Relaxed surfaces of Au3Cs2 (Immm)

Miller indices refer to the conventional cell with roughly a = 8.3 Å, b = 4.7 Å, c = 36.6 Å. A slab's termination, or an adsorbate's site, needn't be the most stable one. Unless it was free, the lattice is the bulk crystal's, which may come from another functional.

A (001) slab (24 Au and 16 Cs atoms), relaxed in r2SCAN+rVV10:
40
Lattice="8.3461 0 0 0 9.2386 0 0 0 34.5475" pbc="T T F"
Au 4.173 6.928 8.55
Au 0 2.307 9.059
Cs 2.131 4.688 10.151
Cs 6.215 4.688 10.151
Cs 2.131 9.165 10.156
Cs 6.215 9.165 10.156
Au 0 2.307 12.021
Au 4.173 2.309 12.06
Au 0 6.927 12.105
Au 4.173 6.925 12.214
Cs 2.073 0.032 14.172
Cs 6.273 0.032 14.172
Cs 2.068 4.582 14.162
Cs 6.278 4.582 14.162
Au 1.389 2.309 17.085
Au 6.957 2.309 17.085
Au 1.39 6.93 17.054
Au 6.957 6.93 17.054
Au 4.173 2.307 17.23
Au 0 4.622 17.318
Au 4.173 6.931 17.26
Au 0 9.236 17.288
Au 2.783 -0.001 17.493
Au 5.563 -0.001 17.493
Au 2.784 4.62 17.463
Au 5.562 4.62 17.463
Cs 2.105 2.347 20.386
Cs 6.241 2.347 20.386
Cs 2.1 6.897 20.376
Cs 6.246 6.897 20.376
Au 0 0.003 22.334
Au 4.173 0.001 22.442
Au 0 4.62 22.487
Au 4.173 4.622 22.527
Cs 2.042 2.241 24.396
Cs 6.304 2.241 24.396
Cs 2.042 7.002 24.391
Cs 6.305 7.002 24.391
Au 4.173 4.622 25.489
Au 0 0.001 25.997

A (001) slab (12 Au and 8 Cs atoms), relaxed in r2SCAN+rVV10 with the first 6 atoms held:
20
Lattice="4.6193 0 0 0 8.3461 0 0 0 31.6152" pbc="T T F"
Au 2.31 0 14.159
Au 2.31 4.173 14.159
Cs 0 2.087 16.143
Cs 0 6.259 16.143
Au 2.31 0 18.096
Au 2.31 4.173 18.1
Cs 0 2.086 8.185
Cs 0 6.26 8.185
Au 2.31 0 10.036
Au 2.31 4.173 10.034
Cs 0 2.086 12.191
Cs 0 6.26 12.191
Cs 0 2.078 20.136
Cs 0 6.269 20.136
Au 0 0 23.22
Au 2.31 1.393 23.195
Au 2.31 4.173 23.2
Au 2.31 6.954 23.195
Au 0 2.788 23.368
Au 0 5.558 23.368

A (103) slab (48 Au and 32 Cs atoms), relaxed in r2SCAN+rVV10 with the first 30 atoms held:
80
Lattice="9.2386 0 0 2.3097 22.0632 0 0 0 30.2237" pbc="T T F"
Cs 2.31 12.142 12.807
Cs 6.929 12.142 12.807
Au 2.31 3.382 12.928
Au 6.929 3.382 12.928
Au 4.619 14.96 13.399
Au 9.239 14.96 13.399
Au 4.619 4.474 13.869
Au 9.239 4.474 13.869
Cs 2.31 17.777 13.99
Cs 6.929 17.777 13.99
Au 4.619 20.57 14.601
Au 9.239 20.57 14.601
Au 2.31 5.091 15.131
Au 6.929 5.091 15.131
Cs 2.31 8.857 15.062
Cs 6.929 8.857 15.062
Cs 4.619 1.36 15.161
Cs 9.239 1.36 15.161
Au 4.619 11.714 15.635
Au 9.239 11.714 15.635
Au 4.619 6.05 16.157
Au 9.239 6.05 16.157
Cs 2.31 14.509 16.242
Cs 6.929 14.509 16.242
Au 4.619 17.327 16.835
Au 9.239 17.327 16.835
Cs 2.31 20.146 17.427
Cs 6.929 20.146 17.427
Au 2.31 6.541 17.513
Au 6.929 6.541 17.513
Cs 6.929 4.205 8.113
Au 2.31 0.607 8.246
Cs 2.31 4.145 8.659
Cs 2.309 9.723 9.045
Cs 6.93 9.728 9.049
Au 4.629 6.906 9.055
Au 9.229 6.905 9.055
Au 4.655 1.376 9.247
Au 9.203 1.376 9.247
Au 4.618 12.143 10.2
Au 9.24 12.145 10.2
Cs 2.316 15.23 10.444
Cs 6.923 15.23 10.444
Au 6.929 1.887 10.529
Au 2.31 1.526 10.855
Au 4.62 17.806 11.358
Au 9.238 17.778 11.362
Cs 2.293 20.739 11.381
Cs 6.945 20.739 11.381
Au 4.622 2.649 11.74
Au 9.236 2.649 11.74
Cs 6.929 6.596 11.747
Cs 2.31 6.689 11.811
Au 4.627 9.542 11.839
Au 9.231 9.543 11.84
Au 2.31 0.702 18.386
Au 6.929 0.701 18.385
Cs 4.619 3.607 18.452
Cs 9.239 3.607 18.452
Au 4.606 7.494 18.542
Au 9.252 7.494 18.542
Au 4.628 14.663 18.839
Au 9.23 14.667 18.837
Cs 6.929 11.642 18.92
Cs 2.309 11.745 18.998
Au 6.929 8.164 19.735
Au 2.31 8.349 19.696
Cs 2.311 17.143 19.827
Cs 6.928 17.145 19.838
Au 4.619 20.203 20.041
Au 9.239 20.202 20.041
Au 4.573 9.292 20.74
Au 9.285 9.292 20.741
Cs 4.619 0.552 21.182
Cs 9.239 0.552 21.183
Au 2.31 3.374 21.186
Au 6.929 3.374 21.184
Cs 4.628 6.089 21.847
Cs 9.23 6.088 21.847
Au 6.929 9.708 21.978

A (105) slab (48 Au and 32 Cs atoms), relaxed in r2SCAN+rVV10 with the first 22 atoms held:
80
Lattice="9.2386 0 0 2.3097 27.6662 0 0 0 27.3412" pbc="T T F"
Au 2.31 21.685 12.319
Au 6.929 21.685 12.319
Au 4.619 22.869 13.075
Au 9.239 22.869 13.075
Cs 4.619 18.078 13.276
Cs 9.239 18.078 13.276
Au 2.31 15.174 13.442
Au 6.929 15.174 13.442
Cs 4.619 12.318 13.544
Cs 9.239 12.318 13.544
Au 2.31 9.442 13.671
Au 6.929 9.442 13.671
Cs 4.619 6.565 13.797
Cs 9.239 6.565 13.797
Au 2.31 3.709 13.9
Au 6.929 3.709 13.9
Cs 4.619 0.806 14.066
Cs 9.239 0.806 14.066
Au 2.31 23.681 14.267
Au 6.929 23.681 14.267
Au 4.619 24.865 15.022
Au 9.239 24.865 15.022
Cs 2.32 27.562 8.183
Cs 6.919 27.561 8.183
Cs 2.308 22.109 8.555
Cs 6.932 22.109 8.561
Au 2.31 2.306 8.664
Au 4.619 24.872 8.663
Au 9.24 24.87 8.683
Au 6.929 17.246 8.982
Au 2.31 17.252 8.973
Au 4.619 18.408 9.661
Au 9.238 18.409 9.659
Cs 4.615 14.739 10.324
Cs 9.243 14.739 10.323
Au 2.31 19.489 10.605
Au 6.929 19.486 10.609
Cs 4.627 9.228 10.735
Cs 9.231 9.228 10.735
Au 6.929 0.62 10.924
Au 2.31 11.977 10.882
Au 6.929 11.989 10.879
Au 2.31 0.576 10.991
Cs 4.572 3.68 10.977
Cs 9.287 3.68 10.977
Au 6.929 6.41 11.098
Au 2.31 6.472 11.139
Au 4.619 20.765 11.244
Au 9.239 20.762 11.247
Cs 2.325 25.385 11.431
Cs 6.914 25.385 11.43
Cs 4.634 21.165 15.912
Cs 9.223 21.164 15.91
Au 2.31 25.788 16.095
Au 6.929 25.785 16.098
Au 6.929 12.411 16.202
Au 2.309 12.473 16.244
Cs 4.667 15.204 16.364
Cs 9.191 15.204 16.365
Au 2.309 18.263 16.417
Au 6.928 18.307 16.351
Au 2.31 6.895 16.463
Au 6.929 6.906 16.459
Cs 4.612 9.656 16.606
Cs 9.246 9.656 16.606
Au 4.619 27.064 16.732
Au 9.239 27.061 16.736
Cs 4.623 4.145 17.018
Cs 9.235 4.145 17.018
Au 4.619 0.475 17.68
Au 9.239 0.474 17.682
Au 2.31 1.637 18.359
Au 6.929 1.631 18.368
Au 6.928 16.578 18.677
Au 2.309 21.68 18.659
Au 6.929 21.678 18.679
Cs 4.617 24.441 18.781
Cs 9.24 24.441 18.786
Cs 4.629 18.988 19.158
Cs 9.228 18.988 19.158

A (0 1 11) slab (48 Au and 32 Cs atoms), relaxed in r2SCAN+rVV10 with the first 28 atoms held:
80
Lattice="8.3461 0 0 -4.1731 31.2335 0 0 0 27.1276" pbc="T T F"
Au 1.389 0.459 11.697
Au 6.957 0.459 11.697
Cs -2.081 26.017 11.702
Cs 2.081 26.017 11.702
Cs 2.081 4.043 12.739
Cs 6.266 4.043 12.739
Au -1.389 29.601 12.743
Au 1.389 29.601 12.743
Au 4.173 29.693 12.872
Au 0 7.104 13.048
Au 4.173 7.101 13.044
Cs 2.087 10.118 13.293
Cs 6.259 10.118 13.293
Au 0 13.151 13.564
Au 4.173 13.151 13.564
Cs -2.087 16.184 13.834
Cs 2.087 16.184 13.834
Au 0 19.199 14.08
Au 4.173 19.201 14.083
Au 0 27.843 14.256
Cs -2.081 22.259 14.389
Cs 2.081 22.259 14.389
Au -2.784 27.935 14.384
Au 2.784 27.935 14.384
Cs 2.081 0.286 15.426
Cs 6.266 0.286 15.426
Au -1.389 25.844 15.43
Au 1.389 25.844 15.43
Cs -2.102 23.822 8.482
Cs 2.102 23.822 8.482
Au 0 21.219 8.891
Au 0 26.716 8.861
Au 4.173 26.749 8.877
Cs -2.083 29.696 9.071
Cs 2.083 29.696 9.071
Au 1.383 4.435 9.229
Au 6.963 4.435 9.229
Au 4.173 4.508 9.33
Au 2.786 2.171 9.976
Au 5.56 2.171 9.976
Cs 2.101 7.726 10.026
Cs 6.245 7.726 10.026
Au 0 2.206 10.102
Au 0 10.613 10.46
Au 4.173 10.621 10.462
Cs 2.085 13.548 10.61
Cs 6.261 13.548 10.61
Au 0 16.491 11
Au 4.173 16.499 10.975
Cs -2.077 19.453 11.083
Cs 2.077 19.453 11.083
Au 4.173 22.824 11.24
Au 0 22.887 11.266
Au 4.173 0.362 11.483
Au 4.173 25.93 15.631
Au 4.173 3.409 15.851
Au 0 3.481 15.896
Cs 2.097 6.85 16.043
Cs 6.249 6.85 16.043
Au 4.173 9.814 16.131
Au 0 9.801 16.151
Cs 2.085 12.755 16.518
Cs 6.261 12.755 16.518
Au 0 15.69 16.667
Au 4.173 15.68 16.667
Au 0 24.096 17.025
Cs -2.102 18.576 17.102
Cs 2.102 18.576 17.102
Au -2.786 24.13 17.15
Au 2.786 24.13 17.15
Au 4.173 21.794 17.803
Au -1.384 21.867 17.898
Au 1.384 21.867 17.898
Cs -2.083 27.836 18.055
Cs 2.083 27.836 18.055
Au 4.173 5.075 18.226
Au 0 30.814 18.259
Au 4.173 30.784 18.255
Cs 2.073 2.476 18.646
Cs 6.274 2.476 18.646
